Relaxed structures: Immm Nb3B4(001) on Pnma TiSi(210)

9 cells of Nb3B4(001) on 2 of TiSi(210), with [100] along [1-20]; the film is strained by +3.4% and +0.8% in the plane and −0.7% along its normal. The learned potential PET-MAD placed the film on the substrate, for up to three pairs of terminations. DFT then relaxed up to 6 Å on each side of the interface, with the rest of the substrate held and the rest of the film rigid, and the same atoms of each slab alone.

The interface (72 B, 54 Nb, 40 Si and 40 Ti atoms), relaxed in r2SCAN+rVV10:
206
Lattice="0 9.7399 0 -9.9762 0 0 0 0 38.4" pbc="T T F"
Si -9.239 1.668 6.892
Si -4.251 1.668 6.892
Si -8.221 6.538 6.892
Si -3.233 6.538 6.892
Ti -8.096 4.033 7.332
Ti -3.108 4.033 7.332
Ti -9.363 8.901 7.33
Ti -4.375 8.901 7.33
Si -5.653 3.433 7.605
Si -0.665 3.433 7.605
Si -6.817 8.303 7.604
Si -1.829 8.303 7.604
Ti -6.835 1.139 7.748
Ti -1.847 1.139 7.748
Ti -5.636 6.01 7.751
Ti -0.648 6.01 7.751
Si -9.316 4.338 9.475
Si -4.328 4.338 9.475
Si -8.144 9.208 9.473
Si -3.156 9.208 9.473
Ti -9.322 1.777 9.561
Ti -4.334 1.777 9.561
Ti -8.137 6.647 9.56
Ti -3.149 6.647 9.56
Ti -6.868 3.752 10.071
Ti -1.88 3.752 10.071
Ti -5.604 8.623 10.072
Ti -0.616 8.623 10.072
Si -6.733 1.203 10.251
Si -1.745 1.203 10.251
Si -5.738 6.073 10.251
Si -0.75 6.073 10.251
Si -8.204 2.121 11.866
Si -3.216 2.121 11.866
Si -9.254 6.991 11.866
Si -4.266 6.991 11.866
Ti -9.337 4.425 12.012
Ti -4.349 4.425 12.012
Ti -8.121 9.295 12.012
Ti -3.133 9.295 12.012
Ti -5.627 1.549 12.504
Ti -0.639 1.549 12.504
Ti -6.843 6.419 12.504
Ti -1.855 6.419 12.504
Si -1.763 3.852 12.649
Si -5.682 8.723 12.576
Si -0.717 8.725 12.639
Si -6.768 3.859 12.693
Si -3.256 4.798 14.238
Si -9.262 9.653 14.296
Si -4.267 9.659 14.257
Ti -3.111 2.234 14.433
Si -8.21 4.822 14.373
Ti -9.379 7.104 14.444
Ti -8.122 2.258 14.45
Ti -4.404 7.111 14.467
Ti -6.843 9.111 14.706
Ti -1.87 9.083 14.896
Si -5.664 1.679 15.004
Ti -0.664 4.239 14.987
Si -1.869 6.526 15.02
Si -0.689 1.665 15.061
Ti -5.646 4.269 15.066
Si -6.882 6.591 15.206
Ti -3.199 4.874 16.715
Ti -9.319 0.011 16.827
Ti -4.359 0.058 16.787
Si -9.318 2.614 16.826
Si -4.28 2.588 16.752
Si -3.261 7.428 16.935
Ti -8.131 4.896 17.047
Ti -6.87 2.011 17.104
Si -6.838 9.215 17.062
Ti -0.748 6.832 17.168
Ti -1.88 1.859 17.253
Ti -5.64 6.961 17.427
Si -1.775 9.149 17.432
Si -0.903 4.296 17.647
Si -5.557 4.343 17.88
Si -8.393 7.413 18.012
Nb -3.536 2.706 19.392
Nb -3.516 5.885 19.397
Nb -3.453 9.078 19.436
Nb -0.096 2.635 19.481
Nb -0.191 9.072 19.479
Nb -6.812 9.184 19.499
Nb -6.823 2.738 19.617
Nb -0.082 5.828 19.581
Nb -6.841 5.883 19.613
B -1.828 1.037 20.21
B -5.147 7.522 20.214
B -8.46 1.015 20.299
B -5.133 1.035 20.267
B -1.828 4.245 20.292
B -8.465 4.251 20.349
B -5.141 4.294 20.301
B -8.464 7.522 20.316
B -1.816 7.459 20.267
B -1.831 2.635 21.123
B -5.123 9.141 21.148
B -8.481 2.623 21.223
B -5.115 2.636 21.176
B -5.125 5.9 21.18
B -1.832 5.863 21.154
B -8.474 9.147 21.187
B -1.833 9.119 21.151
B -8.462 5.882 21.258
Nb -6.796 1.014 22.11
Nb -3.471 1.018 22.064
Nb -0.169 1.01 22.077
Nb -6.793 4.254 22.132
Nb -3.468 4.261 22.092
Nb -0.166 4.251 22.111
Nb -6.793 7.525 22.102
Nb -3.473 7.498 22.073
Nb -0.166 7.511 22.105
B -8.472 2.627 23.012
B -5.125 2.635 22.99
B -1.82 2.632 22.974
B -8.466 5.889 23.019
B -5.127 5.892 22.99
B -1.821 5.881 22.989
B -8.468 9.131 22.993
B -5.124 9.134 22.977
B -1.823 9.129 22.974
B -5.129 1.013 23.947
B -1.818 1.014 23.938
B -1.818 4.26 23.949
B -1.822 7.507 23.945
B -8.469 1.011 23.959
B -8.467 4.257 23.974
B -5.127 4.26 23.961
B -8.465 7.513 23.963
B -5.129 7.511 23.951
Nb -6.801 2.638 24.68
Nb -3.476 2.638 24.68
Nb -0.15 2.638 24.68
Nb -6.801 5.884 24.68
Nb -3.476 5.884 24.68
Nb -0.15 5.884 24.68
Nb -6.801 9.131 24.68
Nb -3.476 9.131 24.68
Nb -0.15 9.131 24.68
Nb -8.464 1.014 26.5
Nb -5.139 1.014 26.5
Nb -1.813 1.014 26.5
Nb -8.464 4.261 26.5
Nb -5.139 4.261 26.5
Nb -1.813 4.261 26.5
Nb -8.464 7.507 26.5
Nb -5.139 7.507 26.5
Nb -1.813 7.507 26.5
B -6.801 2.636 27.215
B -3.476 2.636 27.215
B -0.151 2.636 27.215
B -6.801 5.883 27.215
B -3.476 5.883 27.215
B -0.151 5.883 27.215
B -6.801 9.13 27.215
B -3.476 9.13 27.215
B -0.151 9.13 27.215
B -6.802 1.013 28.171
B -3.477 1.013 28.171
B -0.151 1.013 28.171
B -6.802 4.26 28.171
B -3.477 4.26 28.171
B -0.151 4.26 28.171
B -6.802 7.507 28.171
B -3.477 7.507 28.171
B -0.151 7.507 28.171
Nb -8.463 2.636 29.07
Nb -5.138 2.636 29.07
Nb -1.813 2.636 29.07
Nb -8.463 5.883 29.07
Nb -5.138 5.883 29.07
Nb -1.813 5.883 29.07
Nb -8.463 9.13 29.07
Nb -5.138 9.13 29.07
Nb -1.813 9.13 29.07
B -6.802 1.014 29.952
B -3.477 1.014 29.952
B -0.151 1.014 29.952
B -6.802 4.26 29.952
B -3.477 4.26 29.952
B -0.151 4.26 29.952
B -6.802 7.507 29.952
B -3.477 7.507 29.952
B -0.151 7.507 29.952
B -6.803 2.635 30.896
B -3.477 2.635 30.896
B -0.152 2.635 30.896
B -6.803 5.882 30.896
B -3.477 5.882 30.896
B -0.152 5.882 30.896
B -6.803 9.128 30.896
B -3.477 9.128 30.896
B -0.152 9.128 30.896
Nb -8.464 1.012 31.576
Nb -5.139 1.012 31.576
Nb -1.814 1.012 31.576
Nb -8.464 4.259 31.576
Nb -5.139 4.259 31.576
Nb -1.814 4.259 31.576
Nb -8.464 7.505 31.576
Nb -5.139 7.505 31.576
Nb -1.814 7.505 31.576

The strained slab of Immm Nb3B4(001) alone (72 B and 54 Nb atoms), relaxed in r2SCAN+rVV10:
126
Lattice="0 9.7399 0 -9.9762 0 0 0 0 25.6" pbc="T T F"
Nb -6.76 2.635 6.78
Nb -3.435 2.635 6.78
Nb -0.109 2.635 6.78
Nb -6.76 5.882 6.78
Nb -3.435 5.882 6.78
Nb -0.109 5.882 6.78
Nb -6.76 9.129 6.78
Nb -3.435 9.129 6.78
Nb -0.109 9.129 6.78
B -8.423 1.012 7.469
B -5.098 1.012 7.469
B -1.772 1.012 7.469
B -8.423 4.259 7.469
B -5.098 4.259 7.469
B -1.772 4.259 7.469
B -8.423 7.505 7.469
B -5.098 7.505 7.469
B -1.772 7.505 7.469
B -8.423 2.636 8.373
B -5.098 2.636 8.373
B -1.772 2.636 8.373
B -8.423 5.882 8.373
B -5.098 5.882 8.373
B -1.772 5.882 8.373
B -8.423 9.129 8.373
B -5.098 9.129 8.373
B -1.772 9.129 8.373
Nb -6.76 1.012 9.306
Nb -3.435 1.012 9.306
Nb -0.11 1.012 9.306
Nb -6.76 4.259 9.306
Nb -3.435 4.259 9.306
Nb -0.109 4.259 9.306
Nb -6.76 7.506 9.306
Nb -3.435 7.506 9.306
Nb -0.109 7.506 9.306
B -8.423 2.636 10.201
B -5.098 2.636 10.201
B -1.772 2.636 10.201
B -8.423 5.882 10.201
B -5.098 5.882 10.201
B -1.772 5.882 10.201
B -8.423 9.129 10.201
B -5.098 9.129 10.201
B -1.772 9.129 10.201
B -8.423 1.012 11.164
B -5.098 1.012 11.165
B -1.772 1.012 11.165
B -8.423 4.259 11.165
B -5.098 4.259 11.165
B -1.772 4.259 11.165
B -8.423 7.506 11.165
B -5.098 7.505 11.165
B -1.772 7.505 11.165
Nb -6.76 2.636 11.89
Nb -3.435 2.636 11.89
Nb -0.109 2.636 11.89
Nb -6.76 5.882 11.89
Nb -3.435 5.882 11.89
Nb -0.109 5.882 11.89
Nb -6.76 9.129 11.89
Nb -3.435 9.129 11.89
Nb -0.109 9.129 11.89
Nb -8.423 1.012 13.71
Nb -5.098 1.012 13.71
Nb -1.772 1.012 13.71
Nb -8.423 4.259 13.71
Nb -5.098 4.259 13.71
Nb -1.772 4.259 13.71
Nb -8.423 7.505 13.71
Nb -5.098 7.505 13.71
Nb -1.772 7.505 13.71
B -6.761 2.634 14.426
B -3.435 2.634 14.426
B -0.11 2.634 14.426
B -6.761 5.881 14.426
B -3.435 5.881 14.426
B -0.11 5.881 14.426
B -6.761 9.128 14.426
B -3.435 9.128 14.426
B -0.11 9.128 14.426
B -6.761 1.011 15.381
B -3.436 1.011 15.381
B -0.111 1.011 15.381
B -6.761 4.258 15.381
B -3.436 4.258 15.381
B -0.111 4.258 15.381
B -6.761 7.505 15.381
B -3.436 7.505 15.381
B -0.111 7.505 15.381
Nb -8.423 2.635 16.281
Nb -5.097 2.635 16.281
Nb -1.772 2.635 16.281
Nb -8.423 5.881 16.281
Nb -5.097 5.881 16.281
Nb -1.772 5.881 16.281
Nb -8.423 9.128 16.281
Nb -5.097 9.128 16.281
Nb -1.772 9.128 16.281
B -6.761 1.012 17.162
B -3.436 1.012 17.162
B -0.11 1.012 17.162
B -6.761 4.258 17.162
B -3.436 4.258 17.162
B -0.11 4.258 17.162
B -6.761 7.505 17.162
B -3.436 7.505 17.162
B -0.11 7.505 17.162
B -6.762 2.633 18.107
B -3.436 2.633 18.107
B -0.111 2.633 18.107
B -6.762 5.88 18.107
B -3.436 5.88 18.107
B -0.111 5.88 18.107
B -6.762 9.126 18.107
B -3.436 9.126 18.107
B -0.111 9.126 18.107
Nb -8.424 1.01 18.786
Nb -5.098 1.01 18.786
Nb -1.773 1.01 18.786
Nb -8.424 4.257 18.786
Nb -5.098 4.257 18.786
Nb -1.773 4.257 18.786
Nb -8.424 7.503 18.786
Nb -5.098 7.503 18.786
Nb -1.773 7.503 18.786
